Monoclinic Cs2Cu2Cd2Se3S from first principles

This crystal was built from CsCuCdSe2 (Cmme; itself a constructed crystal) by replacing 25% of the Se by S in an ordered pattern.

r2SCAN: meta-GGA DFT (our DFT code), gave the structure
G0W0@PBEsol: many-body GW (VASP), at the r2SCAN geometry
PBEsol: plane-wave DFT (our DFT code), relaxed for itself

Computing times, on virtual CPUs of a shared AMD EPYC server
Method | k-points | One run
r2SCAN (our DFT code) | 4×4×4 | 2.5 min on 1 CPU
PBEsol (our DFT code) | 4×4×4 | 85 s on 1 CPU
r2SCAN+rVV10 (our DFT code) | 4×4×4 | 72 s on 1 CPU
HSE06 (our DFT code) | 3×3×3 | 84 s on 2 CPUs
DSH (VASP) | 2×2×2 | not given
G0W0@PBEsol (VASP) | 2×2×3 | not given
One run is the wall time to compute the 10-atom cell from scratch, at fixed geometry with those k-points, plus any analysis of its bands, orbitals and charges, which differs between methods. One run of DSH (VASP) leaves out the run for its permittivity. Semilocal runs correct the energies, forces and stresses of HSE06 (our DFT code) for a coarse k-mesh, and a single run's time leaves them out.

The G0W0@PBEsol gap is rough, as its basis and k-mesh aren't fully converged. The formation energy's elemental references include the S8 molecule.

{"space_group": "Cm (No. 8)", "abc_angstrom": [14.611, 6.663, 6.036], "angles": [90, 90.09, 90], "sites": [["Cu", "2a", 0.0031, 0, 0.0135], ["Cu", "2a", 0.4996, 0, 0.9962], ["S", "2a", 0.1032, 0, 0.2725], ["Se", "2a", 0.8968, 0, 0.7394], ["Se", "2a", 0.3914, 0, 0.2635], ["Se", "2a", 0.6084, 0, 0.7302], ["Cd", "4b", 0.0011, 0.2486, 0.4926], ["Cs", "2a", 0.2448, 0, 0.7596], ["Cs", "2a", 0.7503, 0, 0.2399]]}

At 0 K, r2SCAN finds a vibration that is very soft or unstable.

Property | Method and value
Band gap (eV) | r2SCAN gives 2.18, G0W0@PBEsol gives 2.79, PBEsol gives 1.76
Formation energy (eV/atom) | r2SCAN gives −0.851, PBEsol gives −0.673
Volume per atom (Å³) | r2SCAN gives 29.38, PBEsol gives 27.89
Harmonic-mean electron mass (m_e) | r2SCAN gives 0.314, PBEsol gives 0.277

In r2SCAN the gap is indirect; the valence edge is mainly Cu d and Se p. VdW-DF2 in the program VASP disagrees on the volume per atom, giving 32.69 Å³. The hybrid DSH in the program VASP disagrees on the band gap, giving 3.69 eV.